Relaxed structures from a DFT study of the aqueous equilibrium [Y(OH)2(H2O)5]⁺ ⇌ [Y(OH)3(H2O)4] + H⁺

They can include metastable forms and fragments. Learned potentials proposed many of the starting structures.

A dissolved species (12 H, 7 O and 1 Y atoms, charge +1, singlet), relaxed in B3LYP-D4 in a continuum of water:
20
pbc="F F F"
Y 0.01 -0.249 -0.36
O 0.271 0.519 -2.674
O -1.772 -1.051 -1.295
O 1.874 -1.222 -0.934
O -0.104 -2.266 1.028
O -1.568 0.233 1.489
O -0.242 2.167 -0.356
O 1.464 0.456 1.507
H -1.304 0.842 2.197
H 0.741 -2.701 1.223
H -0.374 1.163 -3.009
H -2.454 -1.53 -0.805
H 2.033 -1.491 -1.849
H -0.252 2.631 0.497
H 1.066 0.772 2.334
H 1.141 0.874 -2.919
H -2.445 0.535 1.204
H -0.56 -2.184 1.88
H 2.14 -0.186 1.777
H 0.336 2.69 -0.934

A dissolved species (14 H, 8 O and 1 Y atoms, charge +1, singlet), relaxed in B3LYP-D4 in a continuum of water:
23
pbc="F F F"
Y -0.114 0.052 0.161
O -1.093 -1.869 1.363
O -2.095 0.088 -0.857
O -0.6 -1.908 -1.598
O 2.055 1.227 0.617
O -0.447 0.672 2.221
O -0.429 2.455 -0.325
O 0.969 0.464 -2.016
O 1.711 -1.561 0.335
H -1.415 -1.545 2.219
H -1.857 -2.296 0.943
H -2.91 0.09 -0.337
H -1.452 -1.402 -1.521
H -0.774 -2.778 -1.209
H 2.012 1.935 1.279
H 2.498 1.622 -0.151
H -0.164 1.545 2.523
H -1.364 2.711 -0.354
H -0.006 3.084 0.281
H 0.781 1.32 -2.433
H 0.726 -0.208 -2.673
H 1.505 -2.449 0.666
H 2.462 -1.249 0.865

A dissolved species (10 H, 6 O and 1 Y atoms, charge +1, singlet), relaxed in B3LYP-D4 in a continuum of water:
17
pbc="F F F"
Y 0.573 0.071 -0.112
O -1.343 -1.333 -0.669
O -0.144 1.713 -1.698
O 1.96 1.269 0.919
O -1.242 1.075 1.158
O 1.657 -0.935 -1.607
O 0.722 -1.608 1.592
H 2.61 1.767 1.423
H -1.05 1.412 2.047
H -0.188 1.486 -2.641
H 1.032 -1.374 2.481
H 2.106 -1.362 -2.343
H -2.25 -1.098 -0.418
H -0.94 2.237 -1.514
H -2.107 0.641 1.224
H -1.405 -1.709 -1.561
H 0.008 -2.253 1.718

A dissolved species (16 H, 9 O and 1 Y atoms, charge +1, singlet), relaxed in B3LYP-D4 in a continuum of water:
26
pbc="F F F"
Y -0.041 0.043 0.118
O 1.895 -0.004 1.402
O 0.4 -2.062 1.405
O -1.339 -1.413 -1.109
O -0.182 1.119 2.369
O 1.679 -0.933 -1.308
O -0.551 0.68 -2.388
O -1.783 1.761 -0.072
O 1.093 2.135 -0.427
O -2.277 -0.701 1.198
H -0.999 -2.3 -1.29
H 0.8 0.983 2.383
H 2.741 0.226 0.997
H 0.953 2.477 -1.324
H 0.599 -2.834 0.853
H 0.206 0.569 -2.982
H -2.145 -1.318 1.933
H -1.997 1.943 -1.001
H 1.392 -1.544 -2.005
H -0.327 2.078 2.368
H 2.389 -1.389 -0.83
H -0.956 -0.226 -2.289
H 2.053 2.133 -0.292
H -2.61 1.447 0.33
H -2.262 -1.256 0.373
H 1.269 -1.615 1.587

A dissolved species with 12 outer waters (38 H, 20 O and 1 Y atoms, charge +1, singlet), relaxed in B3LYP-D4 in a continuum of water:
59
pbc="F F F"
Y -0.51 -0.295 0.524
O -1.139 -2.424 1.777
O -2.703 -0.442 -0.068
O -0.656 -2.293 -1.073
O 1.274 1.431 0.844
O -0.712 0.315 2.697
O -1.301 2.047 0.391
O 0.317 0.344 -1.662
O 1.546 -1.49 0.727
H -1.365 -2.253 2.726
H -1.939 -2.812 1.367
H -3.278 0.073 0.516
H -1.485 -2.785 -0.866
H 0.065 -2.93 -0.955
H 1.545 1.4 1.784
H 2.122 1.384 0.338
H -1.105 1.192 2.808
H -1.697 2.39 -0.446
H -0.449 2.506 0.486
H 0.41 1.295 -1.922
H -0.18 -0.077 -2.409
H 1.524 -2.453 0.933
H 2.365 -1.116 1.137
O -1.138 -1.006 -3.537
H -1.043 -1.707 -2.862
H -1.976 -0.549 -3.287
O 1.745 0.73 3.546
H 0.776 0.542 3.326
H 1.742 1.409 4.236
O 2.849 3.79 -1.518
H 2.748 4.461 -0.826
H 1.932 3.578 -1.803
O 0.965 -4.106 1.28
H 1.344 -4.499 2.081
H 0.139 -3.654 1.575
O 0.402 2.919 -2.543
H -0.569 3.055 -2.419
H 0.538 2.909 -3.503
O 3.744 -0.324 1.896
H 3.884 0.357 1.209
H 3.171 0.109 2.567
O 3.702 1.383 -0.44
H 3.509 2.257 -0.857
H 3.525 0.707 -1.136
O -3.231 0.409 -2.467
H -4.164 0.246 -2.67
H -3.076 0.061 -1.521
O -2.277 2.886 -2.023
H -2.939 3.589 -2.098
H -2.726 2.038 -2.289
O -3.094 -2.991 -0.088
H -3.131 -1.977 -0.101
H -3.935 -3.324 -0.433
O -1.647 -1.513 4.281
H -0.967 -1.741 4.933
H -1.282 -0.715 3.773
O 2.88 -0.591 -2.205
H 3.005 -1.416 -1.712
H 1.947 -0.332 -2.017

A dissolved species with 12 outer waters (38 H, 20 O and 1 Y atoms, charge +1, singlet), relaxed in B3LYP-D4 in a continuum of water:
59
pbc="F F F"
Y 0.419 -0.338 0.192
O -0.514 -2.212 1.597
O -1.675 -0.384 -0.665
O 0.379 -2.41 -1.252
O 2.378 1.082 0.642
O -0.119 0.59 2.219
O -0.2 2.132 -0.323
O 1.401 0.084 -1.952
O 2.309 -1.741 0.756
H -0.199 -2.034 2.511
H -1.505 -2.154 1.644
H -2.201 -1.144 -0.378
H -0.482 -2.494 -1.687
H 0.512 -3.245 -0.751
H 2.125 1.83 1.223
H 2.854 1.5 -0.116
H -1.082 0.656 2.35
H -1.181 2.226 -0.306
H 0.122 2.658 0.438
H 1.417 1.019 -2.254
H 1.116 -0.443 -2.738
H 2.125 -2.698 0.79
H 2.733 -1.521 1.627
O -0.775 2.128 -4.451
H -1.459 2.808 -4.544
H -1.226 1.366 -4.011
O 0.952 -4.272 0.672
H 0.275 -3.755 1.169
H 0.769 -5.21 0.828
O -1.859 -0.11 -3.262
H -2.747 -0.384 -3.533
H -1.814 -0.234 -2.256
O -3.196 -1.882 1.656
H -3.686 -2.416 2.299
H -3.257 -0.951 1.984
O 1.145 2.792 -2.596
H 0.594 2.722 -1.78
H 0.508 2.631 -3.334
O -3.078 0.756 2.392
H -3.678 1.177 3.026
H -3.178 1.255 1.544
O 3.265 -1.208 3.237
H 3.625 -0.311 3.314
H 2.354 -1.157 3.625
O 0.647 -1.172 3.911
H 0.335 -0.387 3.328
H 0.255 -1.047 4.788
O -2.908 1.793 -0.112
H -3.607 2.009 -0.745
H -2.525 0.886 -0.387
O 0.935 2.914 2.097
H 0.9 3.464 2.891
H 0.464 2.03 2.304
O 3.642 2.452 -1.399
H 4.243 1.908 -1.93
H 2.87 2.622 -1.982
O 0.461 -1.157 -4.212
H 0.482 -2.122 -4.14
H -0.459 -0.897 -3.96

A dissolved species with 12 outer waters (36 H, 19 O and 1 Y atoms, charge +1, singlet), relaxed in B3LYP-D4 in a continuum of water:
56
pbc="F F F"
Y -0.731 -0.614 -0.301
O -0.385 -0.062 -2.656
O -2.636 -1.387 -1.23
O 1.257 -1.58 -0.689
O -0.995 -2.666 0.918
O -2.379 0.213 1.247
O -0.525 1.753 -0.365
O 0.639 -0.141 1.723
H -2.114 0.481 2.153
H -0.189 -2.941 1.395
H -1.258 0.189 -3.046
H -2.555 -2.254 -1.654
H 1.318 -2.062 -1.529
H -0.502 2.332 0.437
H 0.12 0.221 2.48
H 0.212 0.719 -2.749
H -3.223 -0.286 1.289
H -1.773 -2.877 1.497
H 1.038 -0.993 2.008
H 0.157 2.085 -0.991
O -3.023 0.239 -3.276
H -3.396 1.073 -2.955
H -3.002 -0.37 -2.474
O 3.042 0.306 -1.116
H 3.217 0.716 -0.242
H 2.362 -0.419 -0.925
O 1.697 -2.668 1.635
H 1.689 -2.359 0.673
H 2.565 -3.06 1.807
O 3.737 -0.604 -3.615
H 4.531 -1.158 -3.619
H 3.672 -0.255 -2.697
O -4.434 -1.484 0.642
H -3.822 -1.489 -0.171
H -5.332 -1.307 0.329
O 2.181 3.941 2.028
H 2.485 4.513 1.307
H 2.531 3.04 1.81
O 1.313 -2.073 -3.737
H 0.659 -1.399 -3.46
H 2.17 -1.592 -3.731
O 1.363 2.006 -2.325
H 2.09 1.449 -1.929
H 1.782 2.643 -2.922
O -3.243 -3.229 2.335
H -3.82 -2.633 1.796
H -3.246 -2.847 3.226
O -1.028 1.185 3.41
H -1.079 1.297 4.37
H -0.837 2.075 3.019
O -0.44 3.329 1.872
H -0.993 4.124 1.855
H 0.502 3.646 1.942
O 2.943 1.37 1.474
H 3.573 1.022 2.123
H 2.115 0.843 1.605

A dissolved species with 12 outer waters (36 H, 19 O and 1 Y atoms, charge +1, singlet), relaxed in B3LYP-D4 in a continuum of water:
56
pbc="F F F"
Y 0.076 -0.164 -0.865
O 0.757 0.288 -3.138
O -1.551 -1.155 -2.065
O 2.235 -0.825 -1.001
O 0.066 -2.256 0.332
O -1.882 0.293 0.521
O -0.329 2.153 -1.138
O 0.858 0.622 1.331
H -1.745 0.088 1.475
H 0.948 -2.443 0.722
H -0.006 0.628 -3.655
H -1.31 -1.966 -2.537
H 2.432 -1.249 -1.848
H -0.335 2.667 -0.296
H 0.325 0.211 2.055
H 1.514 0.908 -3.257
H -2.678 -0.205 0.228
H -0.592 -2.516 1.023
H 1.814 0.527 1.585
H 0.101 2.736 -1.816
O -1.67 -2.97 2.318
H -1.437 -3.788 2.782
H -2.579 -3.112 1.939
O 3.493 0.31 1.925
H 3.443 -0.657 1.76
H 3.815 0.678 1.074
O 3.976 1.09 -0.805
H 3.324 0.313 -0.894
H 4.849 0.719 -1
O -4.064 -3.258 1.117
H -4.012 -2.556 0.417
H -4.817 -3.007 1.673
O 0.898 3.799 -2.903
H 1.694 3.244 -3.087
H 0.434 3.866 -3.751
O 2.789 -2.271 1.065
H 2.672 -1.764 0.192
H 3.369 -3.021 0.869
O -1.838 0.637 -4.046
H -1.846 -0.035 -3.303
H -2.258 1.427 -3.674
O -3.738 -1.298 -0.725
H -4.473 -0.94 -1.243
H -2.922 -1.314 -1.34
O -1.014 -0.401 3.01
H -1.252 -1.354 2.952
H -1.323 -0.067 3.884
O -0.017 3.239 1.36
H -0.819 3.287 1.903
H 0.341 2.333 1.513
O -1.866 0.55 5.456
H -1.179 1.055 5.919
H -2.611 1.167 5.382
O 2.934 2.004 -3.177
H 3.405 1.757 -2.34
H 3.603 2 -3.878

A dissolved species with 12 outer waters (40 H, 21 O and 1 Y atoms, charge +1, singlet), relaxed in B3LYP-D4 in a continuum of water:
62
pbc="F F F"
Y -0.304 -0.169 0.709
O -1.168 -2.2 2.084
O -1.996 -1.134 -0.478
O -1.25 -3.469 -1.522
O 1.9 0.995 0.558
O 0.5 0.186 2.84
O -0.8 2.071 0.228
O 0.35 0.077 -1.612
O 1.394 -1.916 0.505
H -1.147 -1.948 3.029
H -2.129 -2.273 1.882
H -2.218 -0.633 -1.276
H -1.555 -2.606 -1.109
H -0.792 -3.931 -0.792
H 2.449 0.823 1.337
H 2.5 0.887 -0.219
H 0.794 1.093 3.005
H -1.541 2.571 0.643
H -0.171 2.731 -0.152
H -0.005 0.79 -2.197
H 0.393 -0.728 -2.177
H 1.021 -2.828 0.553
H 1.95 -1.824 1.327
O -2.409 0.474 2.089
H -2.201 0.229 3.019
H -3.122 -0.149 1.835
O -1.337 -0.628 4.403
H -1.218 -0.465 5.349
H -0.521 -0.246 3.921
O 2.614 -1.36 2.84
H 2.531 -2.045 3.52
H 1.811 -0.756 2.958
O -3.765 -1.801 1.213
H -4.527 -2.311 0.907
H -3.195 -1.57 0.397
O -0.346 2.005 -3.417
H 0.581 2.326 -3.382
H -0.875 2.761 -3.076
O -2.896 3.119 1.633
H -2.92 2.172 1.91
H -3.711 3.259 1.127
O 3.536 0.659 -1.633
H 4.488 0.754 -1.482
H 3.378 -0.314 -1.79
O 0.797 3.969 -0.898
H 1.429 3.597 -1.563
H 1.316 4.544 -0.317
O 2.972 -1.97 -1.789
H 2.239 -2.12 -2.425
H 2.5 -1.98 -0.924
O 0.056 -4.283 0.853
H -0.444 -3.722 1.492
H 0.412 -5.032 1.355
O 2.285 2.759 -2.842
H 2.915 3.251 -3.389
H 2.781 1.983 -2.48
O 0.537 -2.253 -3.108
H 0.233 -2.261 -4.028
H -0.12 -2.794 -2.587
O -1.593 4.253 -2.259
H -1.625 5.019 -2.851
H -0.765 4.363 -1.74

A dissolved species with 12 outer waters (40 H, 21 O and 1 Y atoms, charge +1, singlet), relaxed in B3LYP-D4 in a continuum of water:
62
pbc="F F F"
Y 0.542 0.002 0.071
O -0.671 -1.753 1.42
O -1.618 0.154 -0.602
O 0.622 -2.077 -1.265
O 2.718 1.22 0.087
O 0.668 0.752 2.227
O 0.256 2.414 -0.161
O 1.052 0.536 -2.267
O 2.342 -1.529 0.876
H -0.691 -1.524 2.38
H -1.616 -1.856 1.147
H -1.864 0.93 -1.137
H -0.216 -2.16 -1.775
H 0.697 -2.891 -0.731
H 3.236 1.027 0.888
H 3.295 1.003 -0.684
H 0.502 1.701 2.315
H -0.537 2.934 0.117
H 1.035 2.883 0.171
H 0.752 1.422 -2.596
H 0.779 -0.085 -2.987
H 2.031 -2.428 1.118
H 2.77 -1.128 1.67
O -3.125 1.427 1.395
H -3.051 1.052 2.303
H -2.543 0.886 0.81
O -2.358 2.609 -2.102
H -3.195 2.781 -2.557
H -2.384 3.142 -1.275
O 0.053 2.807 -3.387
H 0.478 3.635 -3.116
H -0.838 2.825 -2.958
O -2.084 3.656 0.422
H -2.533 2.936 0.948
H -2.235 4.493 0.885
O -3.206 -1.752 0.387
H -2.779 -0.965 -0.051
H -3.845 -1.377 1.012
O -1.755 -1.647 -2.565
H -1.789 -0.95 -1.842
H -2.556 -2.182 -2.477
O -0.576 -0.684 3.918
H -0.009 -0.97 4.649
H -0.028 -0.038 3.338
O 3.856 0.445 -2.287
H 2.892 0.46 -2.478
H 4.025 -0.481 -1.989
O 0.914 -3.865 0.928
H 0.184 -3.285 1.258
H 0.818 -4.723 1.365
O 3.173 0.22 2.759
H 2.2 0.484 2.701
H 3.392 0.146 3.699
O 4.172 -2.062 -1.151
H 3.775 -2.771 -1.679
H 3.526 -1.9 -0.423
O -3.04 0.432 3.974
H -2.161 -0.017 4.053
H -3.695 -0.275 4.079
O 0.16 -0.972 -4.378
H 0.698 -1.754 -4.569
H -0.617 -1.313 -3.878
